Relaxed surfaces of S9Sc6Ca2 (P-31m)

Miller indices refer to the conventional cell with roughly a = 6.5 Å, c = 9.5 Å. A slab's termination, or an adsorbate's site, needn't be the most stable one. Unless it was free, the lattice is the bulk crystal's, which may come from another functional.

A (2-1-12) slab (8 Ca, 36 S and 24 Sc atoms), relaxed in r2SCAN+rVV10:
68
Lattice="11.1296 0 0 0 11.4123 0 0 0 23.2136" pbc="T T F"
S 0 0 7.238
S 3.675 11.344 7.453
S 7.454 11.344 7.453
Ca 1.924 2.091 7.573
Ca 9.206 2.091 7.573
S 0 4.186 7.588
S 3.682 4.265 7.629
S 7.447 4.265 7.629
S 0 7.81 7.558
S 3.705 7.823 7.581
S 7.424 7.823 7.581
Sc 1.813 9.657 7.793
Sc 5.565 9.657 7.789
Sc 9.316 9.657 7.793
Sc 1.85 6.017 7.902
Sc 5.565 5.983 7.893
Sc 9.279 6.017 7.902
Ca 3.705 0.313 10.232
Ca 7.425 0.313 10.232
S 1.856 2.35 10.299
S 9.273 2.35 10.299
S 5.565 2.352 10.321
Sc 0 4.158 10.297
Sc 3.733 4.171 10.262
Sc 7.396 4.171 10.262
Sc 0 7.808 10.262
Sc 3.711 7.801 10.288
Sc 7.419 7.801 10.288
S 1.844 9.648 10.252
S 5.565 9.648 10.265
S 9.285 9.648 10.252
S 1.854 5.993 10.368
S 5.565 6.004 10.355
S 9.276 5.993 10.368
S 3.711 4.168 12.845
S 7.419 4.168 12.845
S 0 0.514 12.949
Sc 1.854 2.361 12.926
Sc 9.276 2.361 12.926
S 0 4.157 12.858
Sc 5.565 6.003 12.917
S 0 7.81 12.892
S 3.709 7.812 12.914
S 7.421 7.812 12.914
S 3.72 0.514 12.962
S 7.409 0.514 12.962
Sc 5.565 2.354 12.952
Sc 1.831 5.99 12.952
Sc 9.298 5.99 12.952
Ca 1.86 9.848 12.982
Ca 9.27 9.848 12.982
Sc 3.714 4.145 15.312
Sc 7.415 4.145 15.312
Sc 0 4.179 15.32
Sc 0 0.504 15.425
Sc 3.752 0.505 15.421
Sc 7.378 0.505 15.421
S 1.859 2.338 15.633
S 9.27 2.338 15.633
S 1.882 5.897 15.584
S 9.247 5.897 15.584
S 5.565 5.976 15.625
Ca 3.641 8.07 15.641
Ca 7.489 8.07 15.641
S 5.565 2.352 15.656
S 1.889 10.23 15.76
S 9.24 10.23 15.76
S 5.565 10.162 15.975
